Relaxed structures: amorphous Ga47In30Hf14Sn9 oxide

A learned potential made each cell by melting and quenching, and DFT then relaxed it at 0 K.

A cell of the glass, with its volume free (Ga18Hf5In12O61Sn3), relaxed in r2SCAN+rVV10:
99
Lattice="10.7243 0 0 0 10.7243 0 0 0 10.7243" pbc="T T T"
O 9.053 9.819 0.228
O 6.569 3.329 0.28
Ga 2.533 7.368 0.378
O 8.447 5.823 0.541
O 6.054 0.282 0.663
In 8.663 3.222 0.685
O 0.069 3.904 0.692
Ga 6.78 6.707 0.677
In 1.905 0.409 1.069
O 6.127 8.326 1.328
O 10.706 6.562 1.612
O 9.558 1.706 1.809
O 4.778 2.025 2.008
O 3.567 10.043 1.963
O 2.753 7.16 2.17
In 9.213 10.365 2.22
Ga 9.024 6.223 2.349
O 1.859 2.144 2.421
Ga 0.079 3.081 2.545
O 6.702 6.139 2.505
O 0.688 10.236 2.539
Hf 5.344 0.13 2.711
O 8.64 8.28 2.672
O 9.088 4.23 2.76
Ga 1.3 6.179 2.874
O 7.317 0.111 3.268
O 4.126 4.552 3.322
Sn 3.475 2.724 3.462
O 1.12 4.487 3.505
In 2.43 8.897 3.455
Sn 6.893 8.007 3.593
Ga 5.713 5.196 3.783
O 0.874 7.543 4.051
O 5.295 9.18 4.071
Ga 0.522 0.555 4.186
O 10.561 2.241 4.249
O 8.776 6.366 4.245
O 4.443 1.054 4.289
Ga 8.705 4.504 4.57
O 9.779 10.227 4.61
O 6.899 4.328 4.945
O 5.813 6.765 4.895
In 9.832 8.089 4.93
O 2.005 10.488 4.895
O 3.146 7.696 5.119
In 7.953 0.296 5.268
O 2.681 2.597 5.362
O 7.801 8.737 5.421
In 0.811 3.619 5.553
Ga 4.728 8.341 5.727
Ga 3.291 0.756 5.756
O 9.687 4.52 6.127
Ga 1.98 6.814 6.243
O 2.24 4.998 6.318
O 8.149 2.003 6.382
O 5.086 2.783 6.396
In 6.672 5.695 6.602
O 0.201 7.269 6.602
O 3.913 9.782 6.804
O 6.468 10.496 6.777
O 0.182 2.059 6.94
Ga 6.622 2.476 7.205
Hf 3.531 3.657 7.31
O 5.621 7.768 7.322
O 8.177 6.887 7.434
O 4.79 5.286 7.505
Hf 7.456 8.814 7.54
O 3.368 1.354 7.568
In 9.405 3.182 7.837
Ga 5.012 0.273 7.889
Ga 9.918 6.426 7.887
O 2.853 7.309 7.895
O 7.264 4.097 7.996
O 1.136 9.891 8.022
O 9.036 9.873 8.227
In 1.351 1.332 8.423
O 1.902 3.379 8.518
Ga 4.595 6.772 8.597
Hf 2.836 9.158 8.602
O 6.155 1.474 8.833
O 10.08 4.918 8.922
O 6.648 9.272 9.329
O 4.476 3.537 9.363
Ga 6.167 4.327 9.49
O 10.273 7.433 9.471
O 8.807 2.178 9.576
Sn 10.532 9.432 9.615
O 4.183 10.458 9.56
In 7.863 0.34 9.752
O 5.94 6.112 9.865
O 4.06 7.917 10.062
O 0.558 0.58 10.184
In 1.98 3.744 10.511
O 1.827 5.8 10.461
O 1.715 8.924 10.454
Ga 10.5 5.826 10.589
O 2.951 1.916 10.699
Hf 4.967 1.947 10.678
Ga 5.356 9.317 10.662

A cell of the glass, with its volume free (Ga17Hf5In11O60Sn4), relaxed in r2SCAN+rVV10:
97
Lattice="10.5563 0 0 0 10.5563 0 0 0 10.5563" pbc="T T T"
O 6.145 0.249 0.208
Ga 9.231 0.672 0.177
O 0.848 6.49 0.219
In 7.283 8.968 0.293
Hf 1.971 10.184 0.255
O 2.996 4.09 0.434
In 6.913 2.929 0.547
O 7.778 6.91 0.719
In 9.602 5.517 0.88
Ga 2.418 5.789 0.999
O 5.372 8.266 1.013
O 8.625 1.943 1.41
O 8.826 9.844 1.451
Sn 5.927 6.354 1.728
Ga 5.249 0.234 1.804
O 1.163 9.265 1.773
O 3.389 0.207 1.861
In 3.086 2.536 1.871
O 5.339 2.126 1.97
O 3.914 6.231 2.13
O 6.541 4.481 2.233
O 1.187 1.765 2.52
O 9.719 4.129 2.537
O 1.672 5.268 2.7
In 9.954 8.724 2.706
O 9.605 6.694 2.92
Hf 9.786 2.156 3.045
O 6.089 10.098 3.232
In 2.034 10.264 3.448
O 6.338 7.262 3.46
O 3.864 3.656 3.582
Hf 5.862 3.188 3.687
Ga 3.282 5.399 3.717
O 7.733 2.266 3.947
Sn 0.114 5.19 3.957
O 3.414 8.765 4.005
Ga 5.216 8.645 4.08
O 0.763 8.739 4.449
O 8.6 9.107 4.398
O 10.154 0.691 4.533
In 8.042 7.108 4.563
O 10.302 3.263 4.882
In 7.089 0.391 4.958
O 4.24 6.465 4.957
O 2.281 0.672 5.202
O 5.274 1.822 5.198
O 6.503 4.51 5.164
O 1.711 5.619 5.225
O 9.274 5.652 5.378
In 2.344 7.661 5.425
O 5.768 9.403 5.687
Ga 9.997 9.448 5.667
In 8.292 3.527 5.791
Ga 3.652 1.614 5.986
Hf 0.662 1.732 6.027
O 2.317 3.005 5.972
Sn 5.528 5.777 6.362
O 6.969 7.141 6.39
O 8.213 1.55 6.455
O 10.328 7.85 6.787
Ga 2.183 4.606 6.919
O 8.397 9.533 7.034
O 0.482 10.417 6.999
O 3.852 5.349 7.329
Ga 9.744 6.082 7.252
Ga 6.572 8.84 7.262
O 2.673 8.082 7.392
O 8.861 4.44 7.545
O 3.27 0.729 7.64
Ga 2.11 9.787 7.741
O 0.243 2.501 7.9
O 0.943 5.676 7.897
O 6.188 0.064 7.982
Ga 7.943 0.625 8.046
O 6.185 5.113 8.137
Ga 9.646 8.685 8.376
O 2.757 3.591 8.473
O 8.904 6.932 8.773
O 6.187 7.954 8.931
Ga 9.274 3.442 9.007
Ga 1.598 7.058 9.002
In 4.734 0.856 9.23
Hf 4.397 4.567 9.234
O 0.954 8.889 9.232
O 8.32 1.878 9.391
Ga 7.25 6.094 9.401
O 8.682 9.888 9.455
Sn 1.448 2.651 9.57
O 5.381 2.851 9.629
O 3.535 9.495 9.679
O 3.253 6.589 9.797
Ga 4.562 7.938 9.915
O 8.11 4.514 10.207
O 0.467 0.88 10.276
O 0.028 3.788 10.299
O 2.894 1.486 10.363
O 5.573 5.726 10.434

A cell of the glass, with its volume free (Ga19Hf6In11O63Sn3), relaxed in r2SCAN+rVV10:
102
Lattice="10.798 0 0 0 10.798 0 0 0 10.798" pbc="T T T"
Hf 9.582 10.27 0.079
O 8.741 4.092 0.279
O 3.86 9.612 0.281
O 1.158 2.721 0.679
O 1.101 5.963 0.801
Ga 8.674 2.15 0.915
O 0.796 10.56 0.917
In 7.726 7.231 1.146
O 9.405 8.573 1.114
Hf 10.714 4.404 1.199
O 3.744 6.165 1.398
O 6.48 5.505 1.556
O 2.073 8.323 1.597
O 6.081 10.693 1.552
Ga 1.469 1.275 1.747
O 7.05 2.642 1.717
Sn 5.226 1.778 1.769
O 9.134 0.514 1.889
O 3.284 0.814 2.125
Ga 7.836 4.392 2.121
O 9.252 5.82 2.082
Ga 2.03 6.589 2.302
Ga 3.132 9.679 2.306
O 9.538 3.1 2.369
O 4.224 3.458 2.437
Ga 4.888 5.203 2.468
In 0.131 8.892 2.588
Ga 6.24 9.576 2.944
O 7.265 8.073 3.1
O 0.703 4.568 3.162
O 4.532 8.887 3.281
O 1.183 1.799 3.505
O 0.449 7.076 3.461
O 1.691 9.909 3.589
Ga 9.07 0.267 3.703
O 5.276 1.468 3.784
Ga 10.589 2.916 3.9
O 2.975 6.212 3.875
O 8.041 4.709 4.027
In 3.286 2.049 4.083
Hf 9.873 5.781 4.065
O 5.53 5.87 4.198
O 7.309 10.559 4.153
O 9.773 9.515 4.338
O 9.092 1.838 4.764
Sn 4.376 7.422 4.789
In 6.846 1.703 5.046
In 7.825 8.674 5.168
Ga 6.856 5.25 5.348
O 10.508 4.131 5.36
In 1.917 5.104 5.36
Ga 1.698 10.081 5.395
O 8.892 6.869 5.504
O 3.296 0.439 5.563
O 2.852 3.327 5.655
O 3.145 8.693 5.804
O 5.752 8.487 5.914
O 6.58 3.496 6.013
O 0.775 0.76 6.212
O 3.713 6.228 6.405
O 0.973 6.608 6.389
O 6.398 0.317 6.519
In 9.814 2.699 6.791
O 0.758 9.067 6.89
Hf 4.524 10.158 6.85
In 2.321 1.895 7.14
O 6.616 5.877 7.168
In 10.023 7.588 7.178
O 9.274 0.75 7.492
Hf 2.422 7.61 7.487
O 8.135 8.748 7.459
O 4.154 1.264 7.828
Ga 6.899 3.877 7.811
Ga 0.136 10.672 7.786
O 0.725 3.015 7.891
O 8.712 4.111 7.946
Ga 4.246 5.4 8.004
O 3.14 9.498 8.143
Sn 7.52 0.112 8.16
O 2.464 5.506 8.474
Hf 6.67 7.587 8.544
O 6.94 2.063 8.596
O 5.819 9.705 8.607
O 5.2 4.003 8.685
O 4.702 7.056 8.763
O 10.32 6.565 8.919
O 1.427 0.844 9.001
Ga 5.14 2.152 9.037
O 10.564 9.602 9.288
Ga 9.151 5.134 9.446
O 2.079 7.727 9.589
Ga 0.49 2.435 9.683
Ga 1.156 6.013 9.706
O 7.799 6.463 9.734
O 0.105 4.368 9.928
In 1.995 9.834 9.992
O 7.706 10.469 10.123
O 9.709 1.546 10.286
O 4.981 1.319 10.617
Ga 5.713 10.1 10.585
In 4.019 7.529 10.733
O 6.171 8.186 10.721

A cell of the glass, with its volume free (Ga18Hf5In12O63Sn4), relaxed in r2SCAN+rVV10:
102
Lattice="10.9185 0 0 0 10.9185 0 0 0 10.9185" pbc="T T T"
O 6.997 0.006 0.029
O 0.422 2.133 0.139
O 8.532 7.377 0.132
O 6.135 3.881 0.169
O 9.819 10.232 0.274
Ga 2.107 5.377 0.413
Ga 2.214 1.948 0.549
O 9.131 4.926 0.484
Sn 8.045 9.291 0.459
O 0.362 7.94 0.664
O 8.695 2.126 0.78
O 2.867 3.675 0.887
Ga 10.072 6.536 1.05
Ga 7.528 4.561 1.212
In 10.324 3.463 1.433
O 0.541 5.289 1.403
Hf 4.576 4.758 1.516
In 6.927 1.39 1.615
O 6.359 5.911 1.776
O 3.125 9.272 1.814
Hf 1.083 9.489 1.769
O 3.054 6.103 2.014
O 5.238 2.737 2.132
O 5.215 0.146 2.226
O 7.107 8.865 2.177
O 2.325 1.232 2.342
O 9.177 6.865 2.639
Ga 4.078 1.434 2.84
O 7.719 3.672 2.842
Ga 7.177 7.131 2.927
In 4.92 9.167 2.881
O 0.24 10.631 3.199
O 10.406 2.584 3.309
Ga 2.005 6.502 3.429
O 1.223 8.17 3.387
O 7.554 1.179 3.649
O 4.695 4.658 3.635
Ga 0.919 1.404 3.804
Ga 6.011 3.362 3.803
O 5.522 7.56 3.928
O 0.571 5.598 4.172
O 1.987 2.821 4.524
Sn 9.743 6.559 4.524
O 4.752 1.824 4.578
Hf 8.703 2.629 4.613
O 7.766 6.891 4.706
O 3.032 6.574 5.017
In 0.8 9.469 5.004
O 4.987 9.818 5.156
In 6.514 0.346 5.261
O 6.973 3.533 5.324
Ga 4.394 5.354 5.294
O 9.371 4.751 5.405
O 1.308 0.471 5.527
In 0.592 4.015 5.589
O 10.266 8.143 5.636
Ga 3.292 2.303 5.728
O 10.258 2.368 5.878
Hf 6.248 7.944 5.869
O 7.505 9.559 6.058
O 8.014 1.375 6.257
O 3.563 4.041 6.327
O 5.771 5.959 6.275
In 7.646 5.066 6.636
O 2.095 8.784 6.565
Ga 2.275 6.988 6.651
In 3.769 9.944 6.914
O 0.957 5.672 6.98
O 3.629 1.152 7.109
O 7.877 7.223 7.192
In 9.143 9.043 7.231
In 0.176 1.214 7.346
O 1.39 2.951 7.517
O 5.042 8.286 7.514
O 3.39 6.192 7.899
O 10.796 10.151 7.933
Ga 7.807 1.934 8.006
O 7.077 3.629 8.103
Sn 2.666 4.336 8.178
O 9.112 5.229 8.513
Ga 10.842 5.796 8.538
O 6.303 1.009 8.559
Ga 4.428 1.481 8.823
O 9.445 1.53 8.811
O 10.268 7.577 8.779
O 4.287 3.398 8.932
O 4.381 10.453 8.862
Sn 8.123 6.906 9.157
O 7.806 9.096 9.153
Ga 5.902 4.298 9.334
O 6.243 6.143 9.265
Hf 4.423 7.321 9.334
Ga 6.216 10.158 9.339
O 1.331 5.1 9.587
O 2.671 8.336 9.571
In 0.635 9.02 9.628
O 5.392 8.74 10.486
Ga 9.774 1.105 10.602
O 3.659 1.238 10.573
O 3.928 5.774 10.614
In 3.575 9.994 10.787
O 1.494 10.477 10.917

A cell of the glass, with its volume free (Ga18Hf6In12O63Sn3), relaxed in r2SCAN+rVV10:
102
Lattice="10.77 0 0 0 10.77 0 0 0 10.77" pbc="T T T"
In 4.713 2.458 0.339
Ga 7.504 4.264 0.34
In 10.662 5.393 0.341
Ga 7.686 0.965 0.493
O 3.445 0.668 0.642
O 6.175 10.641 0.557
In 8.703 8.312 0.666
In 5.755 7.104 0.922
O 9.08 4.428 1.339
Ga 3.195 5.407 1.26
O 0.338 1.887 1.401
O 3.45 3.633 1.478
O 1.414 5.244 1.824
O 10.272 7.227 1.843
Ga 1.092 8.293 1.767
O 8.504 1.669 2.036
O 4.998 8.596 2.042
O 8.826 9.799 2.132
Sn 4.783 10.624 2.074
O 5.202 1.812 2.315
O 7.555 7.376 2.278
O 0.965 10.044 2.336
In 1.735 3.021 2.401
O 6.677 4.411 2.436
Sn 10.121 0.473 2.463
O 4.128 5.977 2.864
Hf 8.367 3.475 3.119
Ga 9.065 6.713 3.221
O 2.025 7.776 3.278
O 3.52 10.085 3.618
O 6.141 10.721 3.637
Ga 5.284 4.681 3.663
O 2.212 1.644 3.814
In 4.133 8.076 3.841
In 7.603 9.236 3.76
O 9.275 5.098 3.998
In 1.837 5.894 4.021
Ga 5.6 1.753 4.185
O 1.121 3.966 4.261
O 10.527 0.342 4.365
O 4.338 3.256 4.415
Hf 1.739 10.528 4.404
O 9.67 2.703 4.521
O 9.178 7.991 4.545
O 7.018 2.936 4.588
O 6.009 8.369 5.021
O 5.914 5.61 5.181
O 8.152 10.604 5.355
Hf 2.596 2.956 5.466
Ga 9.326 1.219 5.654
O 2.951 5.132 5.687
Hf 10.268 4.282 5.815
O 0.551 6.359 5.768
O 3.495 7.688 5.827
O 5.204 1.065 5.957
Ga 10.319 7.975 5.994
O 0.941 9.266 5.998
O 2.141 0.888 6.107
In 7.088 4.261 6.276
In 6.366 10.179 6.257
Hf 5.308 7.076 6.55
O 8.831 5.459 6.676
O 8.913 2.886 6.845
Ga 2.313 6.499 6.798
O 1.065 3.603 6.969
O 10.167 0.643 7.232
O 3.584 2.939 7.232
Ga 5.04 1.907 7.604
Sn 1.231 10.653 7.563
O 9.538 8.089 7.695
O 5.95 8.644 7.664
O 6.441 3.063 7.892
O 6.328 5.801 7.897
O 7.35 0.072 8.09
O 3.926 6.54 8.108
O 1.513 7.056 8.387
Ga 2.281 3.346 8.542
In 8.284 6.441 8.488
O 2.617 9.564 8.49
Ga 8.173 2.893 8.578
Ga 9.126 10.672 8.632
O 4.918 0.697 8.984
O 1.879 1.433 8.992
Ga 0.174 8.089 9.133
Ga 4.915 5.307 9.201
O 0.045 9.965 9.211
O 8.512 4.5 9.475
Ga 3.016 7.782 9.491
Hf 6.286 9.659 9.456
O 3.905 3.777 9.569
O 9.082 1.646 9.665
Ga 3.418 10.65 9.75
O 0.966 3.967 9.897
O 9.722 6.957 10.047
In 0.267 2.026 10.143
O 7.057 7.815 10.124
O 4.422 8.978 10.078
O 8.34 10.095 10.302
O 6.809 2.557 10.699
O 6.035 5.28 10.732
O 3.818 6.455 10.697
O 1.474 8.026 10.75

A cell of the glass, with its volume free (Ga19Hf5In11O63Sn4), relaxed in r2SCAN+rVV10:
102
Lattice="10.7544 0 0 0 10.7544 0 0 0 10.7544" pbc="T T T"
O 5.619 0.582 0.002
O 8.57 10.379 0.049
Sn 9.025 3.415 0.06
Hf 6.141 9.429 0.352
In 2.492 6.417 1.032
O 10.718 3.001 1.099
In 5.477 4.521 1.062
O 2.745 0.428 1.174
Ga 6.611 1.669 1.158
Ga 9.686 6.669 1.361
O 7.522 8.302 1.355
O 0.187 9.91 1.385
Hf 0.801 1.119 1.56
O 4.966 2.568 1.682
O 7.911 2.883 1.747
O 0.539 5.952 1.973
O 2.362 8.126 2.002
O 7.091 0.162 2.13
O 5.055 9.399 2.097
Hf 8.954 9.832 2.133
O 2.791 4.664 2.204
Ga 3.229 9.726 2.207
Ga 0.948 4.139 2.27
O 8.34 5.747 2.377
O 5.269 5.838 2.608
O 9.854 0.842 2.735
O 9.787 8.049 2.83
In 6.701 7.232 2.905
O 1.84 2.338 3
Ga 3.765 2.288 3.14
O 4.229 0.542 3.74
In 8.69 2.213 3.738
O 10.395 3.839 3.652
In 0.949 8.13 3.677
O 1.974 10.011 3.67
Hf 6.073 10.303 3.864
In 3.741 5.399 4
O 8.005 9.479 3.972
Sn 8.96 5.218 4.218
O 4.464 3.415 4.419
O 5.561 8.42 4.408
O 6.952 1.345 4.477
O 2.439 7.053 4.721
O 7.633 6.7 4.783
O 10.304 6.501 4.959
In 0.909 2.724 5.094
Ga 8.904 8.197 5.072
Ga 2.97 10.678 5.059
O 8.136 3.722 5.229
O 2.164 4.478 5.288
O 9.927 1.686 5.474
O 10.456 9.109 5.47
O 2.534 1.551 5.721
O 4.776 6.176 5.713
Ga 6.146 7.462 5.891
Ga 0.787 5.556 5.992
O 5.515 10.73 6.145
Ga 6.571 1.534 6.239
In 3.724 3.163 6.362
O 2.806 9.387 6.45
O 10.605 4.075 6.547
O 7.61 8.513 6.503
In 10.011 0.006 6.587
Hf 3.24 7.286 6.567
Ga 9.033 3.263 7.059
O 5.578 2.689 7.269
O 1.441 6.68 7.271
O 8.121 1.405 7.358
O 4.985 8.153 7.439
O 0.887 0.763 7.719
Ga 5.153 9.978 7.798
O 2.302 3.376 7.889
O 7.752 4.327 7.979
Ga 2.135 10.195 8.023
O 3.88 5.946 8.161
O 9.2 6.888 8.15
Ga 8.009 8.377 8.277
O 9.308 9.874 8.415
O 3.739 0.143 8.629
Ga 6.415 3.344 8.892
O 6.722 9.871 8.873
Ga 0.926 2.248 8.971
O 9.942 2.954 8.956
In 0.32 6.861 9.032
Ga 8.025 0.489 9.123
O 1.271 8.925 9.067
Ga 8.104 5.727 9.22
O 6.858 7.132 9.242
Ga 4.964 7.016 9.268
Sn 3.081 4.471 9.376
O 4.745 3.288 9.742
O 7.524 2.094 9.974
O 1.608 5.647 10.056
Sn 10.524 9.733 10.173
O 0.422 0.88 10.286
O 4.639 8.508 10.262
In 3.791 1.419 10.388
O 2.2 2.788 10.352
O 7.008 4.538 10.401
O 9.447 5.368 10.531
O 10.07 7.824 10.645
O 4.235 5.77 10.671
